Relaxed structures from a DFT study of randomly placed Si atoms on Ir sites in IrSi (Pnma); 12.0 per 100 lattice sites, or 24% of the Ir sites

They can include metastable forms, forms that only their symmetry keeps from distorting, and reference structures, such as a clean host or a free molecule. Many lattices were held, and may come from another functional. Learned potentials proposed many of the starting structures, and made any amorphous part.

A periodic cell (76 Ir and 124 Si atoms), relaxed in PBEsol with the lattice free:
200
Lattice="-5.2411 -3.5981 11.9581 -5.3076 14.708 0.057 -10.5372 -7.3395 -6.044" pbc="T T T"
Si -14.062 2.889 -5.436
Si -10.456 -6.516 -5.21
Ir -10.376 -2.823 -4.891
Ir -13.536 0.943 -4.201
Ir -13.179 4.707 -4.184
Ir -13.483 8.113 -4.213
Ir -13.211 -2.785 -4.128
Si -11.626 -0.985 -3.784
Si -11.441 -4.463 -3.497
Si -11.657 2.839 -3.487
Si -11.752 9.931 -3.508
Si -11.507 6.465 -3.442
Si -9.28 -2.689 -2.658
Si -14.899 4.781 -2.616
Si -10.092 0.887 -2.475
Si -9.794 4.73 -2.467
Si -9.68 8.258 -2.481
Si -9.539 -6.503 -2.349
Si -4.293 -2.773 -2.305
Si -14.611 0.843 -2.165
Si -8.326 2.709 -1.997
Ir -13.235 -4.662 -1.867
Ir -12.98 -0.979 -1.822
Ir -13.259 6.502 -1.774
Si -7.872 -0.395 -1.652
Ir -13.519 2.895 -1.704
Ir -7.929 6.285 -1.746
Si -7.874 -4.485 -1.572
Ir -10.336 -4.562 -1.293
Si -10.579 -1.127 -1.277
Ir -5.414 -0.898 -1.268
Ir -10.639 10.049 -1.286
Ir -10.68 2.786 -1.192
Ir -15.96 6.36 -1.187
Ir -10.595 6.525 -1.116
Ir -5.202 2.848 -1
Si -15.899 3.165 -1.001
Ir -5.273 6.646 -0.978
Si -12.053 -6.37 -0.83
Si -17.749 4.792 -0.654
Si -12.304 -2.926 -0.556
Si -6.955 4.472 -0.608
Si -7.087 8.219 -0.617
Si -6.968 -2.586 -0.546
Si -12.403 1.043 -0.543
Si -12.283 4.713 -0.453
Si -7.11 12.179 -0.538
Si -6.88 1.28 -0.356
Si -12.3 8.218 -0.335
Si -14.17 -4.491 0.401
Si -3.562 -0.839 0.408
Si -8.91 2.81 0.444
Si -8.771 10.133 0.425
Si -13.898 -1.036 0.482
Si -14.251 6.447 0.471
Si -8.843 6.601 0.514
Si -8.796 -0.745 0.592
Si -3.424 2.774 0.559
Si -3.486 6.29 0.562
Si -8.871 -4.749 0.724
Si -14.047 3.031 0.708
Ir -10.482 -2.502 0.916
Ir -5.198 -2.968 1.008
Si -15.735 0.584 1.112
Ir -10.662 1.039 1.145
Ir -5.267 11.928 1.055
Ir -10.812 -6.396 1.169
Ir -15.699 -2.666 1.183
Ir -5.104 0.89 1.189
Ir -15.978 4.538 1.188
Ir -10.508 4.567 1.194
Si -5.306 7.916 1.169
Ir -10.485 8.413 1.225
Ir -5.553 4.699 1.358
Si -13.351 -6.42 1.571
Ir -7.856 -2.744 1.695
Ir -2.252 0.958 1.707
Si -18.404 4.568 1.673
Ir -7.901 12.045 1.746
Ir -13.417 0.99 1.8
Si -7.979 4.724 1.778
Ir -7.687 8.393 1.763
Ir -13.063 -2.837 1.892
Ir -7.908 1.14 1.915
Ir -13.199 4.935 1.985
Ir -13.247 7.994 1.984
Si -5.905 -1.073 2.169
Si -11.649 -0.843 2.225
Si -11.319 -4.394 2.292
Si -6.345 10.255 2.25
Si -11.564 2.843 2.438
Si -11.239 6.516 2.417
Si -6.088 2.692 2.46
Si -11.498 10.135 2.508
Si -6.32 13.684 2.533
Si -16.778 -0.95 2.618
Si -16.632 2.714 2.561
Si -16.68 6.409 2.565
Si -6.308 6.494 2.802
Si -9.611 -2.823 3.306
Si -4.241 -2.828 3.305
Si -9.82 0.878 3.359
Si -9.72 -6.361 3.451
Si -14.887 -2.492 3.492
Si -7.823 -0.919 3.513
Si -4.428 0.942 3.521
Si -9.711 4.54 3.503
Si -9.565 8.496 3.502
Si -14.958 4.558 3.555
Si -4.403 4.66 3.604
Si -14.53 -6.338 3.684
Si -14.598 0.933 3.826
Ir -7.958 -4.616 4.028
Si -13.1 -4.119 4.108
Ir -2.762 -0.728 4.117
Ir -18.461 2.788 4.074
Si -13.17 6.429 4.109
Si -13.082 -8.426 4.18
Si -7.871 2.328 4.231
Ir -13.059 2.858 4.241
Ir -7.672 10.087 4.202
Ir -12.899 -0.903 4.307
Si -8.045 6.225 4.393
Ir -15.524 -8.358 4.578
Ir -5.437 -1.153 4.57
Si -10.465 -1.047 4.558
Ir -10.7 -4.58 4.69
Ir -10.435 6.546 4.72
Ir -15.47 -4.453 4.801
Ir -15.772 2.74 4.805
Ir -10.249 2.678 4.835
Ir -5.486 2.867 4.802
Ir -15.66 6.508 4.824
Ir -15.806 -0.8 4.851
Ir -10.536 10.402 4.895
Ir -5.216 6.548 5.005
Si -12.258 -6.416 5.117
Si -7.244 -2.663 5.184
Si -17.577 -2.685 5.411
Si -12.182 8.401 5.396
Si -6.902 0.543 5.472
Si -17.489 0.979 5.458
Si -17.509 4.516 5.5
Si -7.001 8.166 5.484
Si -12.153 1.037 5.646
Si -12.161 4.596 5.565
Si -6.947 4.609 5.655
Si -12.222 -2.643 5.839
Si -8.776 -4.531 6.305
Si -8.94 -0.644 6.316
Si -19.347 2.717 6.309
Si -3.707 -0.933 6.355
Si -8.737 10.061 6.452
Si -14.001 -8.206 6.565
Si -14.177 -0.821 6.6
Si -14.072 2.748 6.592
Si -14.13 6.314 6.624
Si -10.418 -6.374 6.695
Si -14.113 -4.413 6.792
Si -8.96 2.919 6.764
Si -8.871 6.531 6.763
Si -5.458 -2.708 6.9
Ir -10.546 8.428 7.096
Ir -15.99 -2.647 7.175
Ir -15.769 1.026 7.203
Ir -15.876 4.642 7.171
Ir -10.498 4.753 7.245
Si -10.406 -2.729 7.33
Si -5.575 1.075 7.292
Ir -12.737 -6.326 7.445
Ir -10.333 1.058 7.4
Ir -7.972 -2.59 7.498
Ir -13.473 8.309 7.752
Ir -7.673 8.355 7.824
Ir -13.163 4.566 7.88
Ir -7.832 4.613 7.933
Ir -13.097 0.814 7.96
Ir -13.343 -2.553 8.119
Si -7.911 1.126 8.205
Si -11.641 6.599 8.192
Si -6.14 -0.923 8.434
Si -11.602 10.16 8.4
Si -11.582 -4.438 8.452
Si -11.474 2.874 8.55
Si -11.312 -0.837 8.609
Si -6.031 2.966 8.652
Si -4.339 -2.869 9.208
Si -9.603 8.53 9.35
Si -9.481 -2.531 9.643
Si -9.553 4.621 9.561
Si -9.75 1.136 9.76
Ir -7.974 -4.412 9.981
Ir -7.781 -0.592 10.116
Ir -12.924 6.595 10.157
Ir -7.792 2.7 10.255
Ir -8.09 6.452 10.256
Si -10.55 6.923 10.798
Ir -10.616 10.326 10.798
Si -7.031 -2.598 11.239
Si -6.815 0.98 11.562

A periodic cell (76 Ir and 124 Si atoms), relaxed in PBEsol with the lattice free:
200
Lattice="10.4624 3.6955 6.0157 -0.0174 -14.6427 5.9874 5.2948 -7.3981 -12.1365" pbc="T T T"
Ir 7.822 -6.54 -10.311
Si 6.232 -13.852 -8.733
Si 6.048 -6.427 -8.704
Si 5.92 -10.351 -8.538
Si 7.766 -8.193 -8.231
Ir 7.778 -11.87 -7.982
Ir 5.126 -8.336 -7.539
Ir 5.054 -12.215 -7.373
Ir 5.355 -15.513 -7.327
Ir 10.399 -8.232 -7.319
Ir 10.387 -4.661 -7.242
Si 5.2 -4.36 -7.092
Si 8.723 -9.991 -6.761
Si 8.782 -13.637 -6.673
Si 8.674 -6.463 -6.669
Si 3.829 -6.505 -6.596
Si 6.886 -8.382 -5.846
Si 6.778 -12.169 -5.747
Si 12.207 -4.807 -5.676
Si 6.967 -19.25 -5.631
Si 7.051 -15.655 -5.648
Si 12.168 -8.25 -5.64
Si 7.216 -4.405 -5.509
Ir 5.034 -21.08 -4.979
Ir 5.389 -10.04 -4.991
Ir 5.388 -17.332 -4.942
Ir 5.199 -13.86 -4.899
Ir 10.346 -13.861 -4.914
Ir 10.172 -10.098 -4.831
Ir 10.333 -6.348 -4.846
Si 5.241 -5.812 -4.806
Ir 10.769 -3.07 -4.769
Ir 7.498 -6.543 -4.423
Ir 8.057 -17.443 -4.324
Si 7.844 -10.703 -4.308
Ir 13.035 -10.07 -4.345
Ir 13.15 -6.46 -4.274
Si 7.914 -13.896 -4.197
Ir 2.915 -6.507 -4.247
Si 9.249 -8.211 -3.85
Si 14.921 -4.752 -3.844
Si 4.442 -19.116 -3.72
Si 9.728 -15.796 -3.654
Si 4.536 -11.925 -3.745
Si 14.735 -8.377 -3.687
Si 9.107 -4.6 -3.708
Si 4.16 -15.618 -3.598
Si 4.227 -8.513 -3.62
Si 9.46 -19.254 -3.486
Si 9.781 -12.051 -3.529
Si 3.917 -4.347 -3.347
Si 6.229 -2.784 -2.786
Si 6.277 -17.227 -2.701
Si 11.291 -6.496 -2.696
Si 5.907 -13.831 -2.57
Si 11.423 -13.803 -2.583
Si 11.423 -10.185 -2.641
Si 6.353 -10.107 -2.592
Si 11.379 -17.542 -2.466
Si 11.773 -3.128 -2.536
Si 6.216 -6.463 -2.328
Ir 7.817 -15.392 -2.124
Ir 7.851 -12.263 -2.091
Si 13.193 -4.994 -2.066
Ir 13.115 -15.608 -2.02
Ir 13.121 -12.036 -1.954
Ir 7.544 -19.249 -1.877
Si 2.887 -11.492 -1.919
Ir 12.756 -8.295 -1.916
Ir 7.995 -8.183 -1.819
Si 2.795 -7.637 -1.847
Si 7.988 -4.483 -1.635
Si 5.491 -0.915 -1.521
Ir 5.201 -11.886 -1.375
Ir 5.172 -8.423 -1.366
Ir 5.095 -15.691 -1.289
Ir 10.475 -15.665 -1.342
Ir 10.477 -11.875 -1.263
Si 2.747 -4.322 -1.301
Si 10.815 -1.348 -1.331
Ir 5.525 -4.444 -1.249
Si 10.297 -8.074 -1.002
Si 10.598 -4.861 -1.005
Si 14.174 -17.421 -0.922
Si 8.649 -10.308 -0.897
Si 8.817 -17.334 -0.726
Si 3.342 -17.199 -0.574
Si 8.887 -13.862 -0.609
Si 14.149 -13.759 -0.648
Si 3.511 -13.699 -0.636
Si 13.859 -10.178 -0.631
Si 14.042 -6.641 -0.526
Si 8.55 -6.344 -0.353
Si 4.065 -6.245 -0.367
Si 8.714 -2.654 -0.421
Si 3.692 -2.332 -0.43
Si 3.566 -9.927 -0.297
Si 6.876 -15.539 0.19
Si 12.231 -15.526 0.25
Si 12.276 -12.106 0.331
Si 7.026 -12.106 0.357
Si 12.116 -8.244 0.431
Si 7.028 -8.386 0.459
Si 1.77 -0.966 0.504
Si 1.797 -8.306 0.586
Si 12.421 -0.771 0.601
Si 10.553 -10.224 0.68
Si 12.198 -4.664 0.735
Si 6.408 -0.857 0.682
Si 1.656 -4.794 0.777
Si 6.763 -4.428 0.84
Ir 5.255 -17.655 0.968
Ir 10.587 -13.821 1.01
Ir 5.264 -13.682 1.014
Ir 5.481 -10.145 1.068
Ir 10.6 -2.368 1.051
Ir 10.42 -6.455 1.156
Ir 0.261 -2.839 1.165
Ir 8.302 -10.27 1.497
Ir 5.018 -2.806 1.475
Si 13.17 -17.166 1.642
Ir 7.974 -17.11 1.606
Ir 12.774 -10.155 1.616
Ir 13.215 -13.811 1.702
Si 5.261 -6.687 1.695
Ir 2.662 -17.038 1.814
Ir 7.94 -14.153 1.813
Ir 2.541 -13.876 1.807
Ir 7.605 -6.442 1.836
Ir 7.837 -2.506 1.779
Ir 7.876 0.907 1.816
Si 2.381 -10.472 1.867
Ir 13.125 -6.669 1.864
Ir 2.806 -6.552 1.897
Si 4.524 -15.576 2.139
Si 9.359 -12.23 2.123
Si 9.882 -15.733 2.248
Si 2.683 -2.845 2.243
Si 4.035 -8.697 2.26
Si 4.485 -11.915 2.437
Si 9.64 -4.418 2.361
Si 4.43 -0.662 2.426
Si 9.228 -8.221 2.539
Si 9.567 -0.807 2.549
Si 4.408 -4.716 2.762
Si 11.533 -13.989 3.308
Si 6.182 -13.623 3.332
Si 6.516 -10.167 3.331
Si 11.41 -2.576 3.284
Si 0.784 -13.575 3.406
Si 11.359 0.979 3.423
Si 11.233 -6.394 3.455
Si 0.833 -9.973 3.642
Si 6.146 0.988 3.563
Si 11.778 -9.62 3.734
Si 6.179 -2.662 3.659
Si 7.975 -15.689 3.89
Si 6.35 -6.093 3.855
Si 2.568 -15.317 3.955
Ir 2.629 -11.753 4.001
Ir 8.146 -12.017 4.118
Ir 12.75 -11.734 4.133
Ir 8.018 -4.379 4.116
Ir 13.305 -15.557 4.194
Ir 7.882 -0.807 4.236
Ir 2.894 -8.247 4.296
Ir 7.421 -8.138 4.378
Si 10.436 -12.559 4.708
Ir 5.352 -11.836 4.68
Ir 10.858 -4.408 4.657
Ir 0.003 -11.844 4.823
Ir 10.245 -8.191 4.799
Ir 10.746 -0.878 4.761
Ir 10.635 2.828 4.758
Si 5.123 -8.148 5.046
Ir 5.212 -4.458 5.05
Si 8.796 -10.017 5.198
Si 3.523 -13.51 5.468
Si 8.741 -6.264 5.491
Si 8.771 -2.617 5.502
Si 8.873 0.921 5.545
Si 8.613 -13.994 5.552
Si 3.654 -10.206 5.553
Si 7.031 -12.033 6.368
Si 11.827 -11.709 6.44
Si 11.983 -8.408 6.392
Si 7.015 -4.515 6.528
Si 6.807 -8.169 6.698
Ir 10.51 -13.762 7.059
Ir 10.48 -2.805 7.123
Ir 5.203 -13.394 7.199
Ir 5.578 -10.287 7.238
Ir 10.131 -9.974 7.217
Ir 10.547 -6.215 7.216
Ir 7.806 -6.368 7.815
Si 7.914 -10.027 8.171
Si 9.542 -11.991 8.44
Si 9.562 -7.992 8.486
Si 9.516 -4.502 8.533
Ir 7.858 -11.889 10.215

A periodic cell (76 Ir and 124 Si atoms), relaxed in PBEsol with the lattice free:
200
Lattice="5.2341 -10.9046 -6.0504 -10.6688 -10.9775 -0.0611 -5.2985 7.1994 -12.0471" pbc="T T T"
Ir -10.662 -13.921 -17.129
Ir -5.037 -10.017 -16.833
Ir -5.601 -6.403 -16.777
Ir -7.847 -10.071 -16.298
Ir -2.739 -6.512 -16.199
Ir -2.677 -2.766 -16.247
Si -11.701 -11.993 -16.032
Si -6.184 -11.882 -15.847
Si -1.108 -4.636 -15.788
Si -6.35 -4.483 -15.641
Si -6.401 -8.256 -15.493
Si -9.53 -13.89 -14.931
Si -9.72 -10.186 -14.849
Si -9.541 -6.384 -14.664
Si -4.338 -2.792 -14.58
Si -4.632 -9.96 -14.461
Si -4.449 -6.444 -14.497
Si -4.233 0.802 -14.471
Si -7.964 -11.997 -14.279
Ir -7.956 -0.718 -13.991
Ir -2.77 -8.455 -13.881
Ir -7.968 -4.452 -13.931
Ir -8.387 -15.691 -13.845
Si -10.622 -12.123 -13.808
Ir -13.004 -8.364 -13.802
Ir -2.439 -4.698 -13.8
Ir -2.381 -1.071 -13.841
Ir -8.353 -8.335 -13.69
Si -5.281 -12.041 -13.372
Ir -10.855 -4.668 -13.404
Si -10.689 -8.851 -13.172
Ir 0.017 -8.182 -13.205
Si -5.333 -4.492 -13.236
Ir -5.24 -1.011 -13.207
Ir -5.139 2.712 -13.157
Ir -5.554 -8.197 -13.141
Si -12.269 -2.609 -12.98
Si -7.012 -10.196 -12.91
Si -0.121 -4.702 -12.942
Si -7.17 -6.412 -12.842
Si -7.379 -13.785 -12.669
Si -1.524 -10.037 -12.658
Si -6.755 0.877 -12.724
Si -7.104 -2.597 -12.636
Si -1.882 -6.634 -12.517
Si -12.181 -6.545 -12.523
Si -1.846 -2.86 -12.425
Si -1.847 0.669 -12.386
Si -9.041 -4.399 -11.785
Si -9.724 -12.274 -11.688
Si -14.28 -4.87 -11.687
Si -8.955 -0.996 -11.604
Si -8.917 2.801 -11.581
Si -8.848 -15.648 -11.453
Si -3.61 -11.691 -11.464
Si -3.847 -8.367 -11.509
Si 1.706 -8.208 -11.549
Si -3.514 -4.679 -11.494
Si -9.077 -8.201 -11.364
Si -3.677 -1.048 -11.441
Si -3.494 2.64 -11.43
Ir -5.42 -13.303 -11.249
Ir -10.918 -2.952 -10.953
Ir -5.351 -3.013 -11.027
Ir -10.559 -10.129 -10.912
Ir -0.072 -6.256 -10.903
Ir -10.426 -6.226 -10.854
Ir -5.897 -10.262 -10.795
Ir -0.145 -9.984 -10.797
Ir -5.808 -6.35 -10.812
Ir -0.083 -3.241 -10.847
Si -13.355 -2.801 -10.799
Ir -5.246 4.448 -10.817
Ir -5.547 0.803 -10.744
Ir -8.091 -13.623 -10.352
Ir -7.972 -17.496 -10.289
Ir -2.644 -13.631 -10.323
Si -8.214 -10.922 -10.335
Ir -2.882 -6.605 -10.25
Ir -13.195 -6.471 -10.261
Ir -8.064 -2.738 -10.31
Ir -2.718 -2.832 -10.17
Ir -2.714 0.757 -10.159
Si -2.492 -9.981 -10.093
Si -6.98 -8.292 -10.087
Si -8.088 -5.87 -10.116
Si -11.692 -8.282 -9.918
Si -7.872 0.904 -9.916
Si -6.351 -15.32 -9.661
Si -1.015 -1.125 -9.582
Si -0.795 -11.888 -9.5
Si -0.906 -8.065 -9.516
Si -11.765 -4.652 -9.462
Si -6.271 -1.158 -9.534
Si -6.278 -12.161 -9.418
Si -1.139 -4.792 -9.384
Si -6.264 -4.419 -9.424
Si -6.173 2.741 -9.42
Si -9.835 -2.883 -8.726
Si -9.831 -13.884 -8.577
Si -4.21 -13.674 -8.597
Si -9.828 -10.293 -8.592
Si -4.743 -10.169 -8.621
Si 0.927 -6.391 -8.567
Si -4.598 -6.339 -8.601
Si -4.265 4.354 -8.564
Si 0.905 -9.971 -8.51
Si -9.859 -6.277 -8.49
Si -4.393 -2.83 -8.536
Si -4.673 -17.214 -8.443
Si -4.42 0.813 -8.449
Ir -2.734 -11.618 -8.079
Ir -2.899 -8.588 -8.073
Ir -8.057 -15.59 -7.965
Ir -2.701 -15.59 -7.998
Ir -8.131 -11.93 -7.94
Ir -12.973 -8.257 -7.868
Ir 2.581 -8.149 -7.858
Ir -8.154 -4.569 -7.9
Si -7.704 -8.312 -7.756
Ir -2.82 -4.778 -7.785
Ir -2.763 -1.062 -7.82
Ir -8.102 -0.664 -7.797
Si -10.557 -8.34 -7.542
Ir -5.387 -19.229 -7.373
Ir -5.384 -15.283 -7.307
Ir -10.799 -12.008 -7.291
Ir -5.405 -12.096 -7.211
Ir -0.025 -11.785 -7.176
Si -5.25 -8.15 -7.17
Ir -0.129 -8.147 -7.227
Ir -0.086 -4.707 -7.156
Ir -10.851 -4.516 -7.222
Ir -5.49 -4.472 -7.177
Ir -5.412 -1.08 -7.229
Si -1.72 -13.583 -6.848
Si -1.697 -2.908 -6.766
Si -7.199 -13.773 -6.68
Si -6.88 -10.235 -6.684
Si -7.07 -6.306 -6.716
Si -7.117 -17.332 -6.635
Si -1.795 -6.57 -6.582
Si -7.125 -2.691 -6.572
Si -1.874 0.745 -6.626
Si -1.606 -17.155 -6.493
Si -1.718 -9.99 -6.542
Si 3.372 -9.866 -6.49
Si -12.294 -6.406 -6.458
Si -3.6 -18.932 -5.766
Si -3.63 -15.539 -5.678
Si -9.101 -12.134 -5.66
Si -3.571 -11.793 -5.731
Si -3.753 -4.832 -5.563
Si 1.69 -4.616 -5.574
Si -9.1 -4.31 -5.582
Si -9.505 -8.325 -5.474
Si 1.632 -8.125 -5.548
Si -3.594 -7.969 -5.479
Si -3.658 -0.856 -5.545
Si 1.652 -11.852 -5.439
Ir -5.31 -17.335 -5.052
Si -10.827 -10.298 -5.017
Ir -5.599 -6.323 -4.863
Ir -5.464 -13.775 -4.797
Si -5.341 -9.973 -4.794
Ir -0.075 -9.982 -4.831
Ir -0.32 -2.805 -4.8
Ir -5.034 -2.696 -4.768
Ir -0.122 -6.394 -4.743
Ir -10.385 -6.203 -4.744
Si -2.741 -13.632 -4.565
Si -8.254 -10.183 -4.585
Si -7.931 -13.773 -4.353
Ir -2.925 -9.942 -4.284
Ir 2.667 -6.355 -4.19
Ir -2.587 0.855 -4.212
Si -2.64 -3.274 -4.131
Si -7.983 -6.287 -3.967
Si -2.402 -6.211 -4.011
Si -6.271 -15.667 -3.655
Si -6.234 -11.852 -3.666
Si -11.523 -8.223 -3.574
Si -0.821 -8.256 -3.456
Si -6.198 -8.15 -3.517
Si -6.142 -4.401 -3.519
Si -1.055 -0.993 -3.531
Si -0.596 -4.587 -3.326
Si -4.49 -6.262 -2.576
Si -9.23 -9.888 -2.462
Si 1.121 -2.712 -2.502
Si -4.235 -2.645 -2.403
Si -4.315 -9.92 -2.336
Ir -7.946 -7.781 -1.978
Ir -2.589 -4.599 -1.886
Si -8.052 -11.9 -1.848
Ir -2.509 -0.907 -1.69
Ir -5.296 -8.081 -1.2
Ir -5.271 -4.452 -1.177
Si -0.124 -0.57 -1.184
Si -1.693 -2.812 -0.448
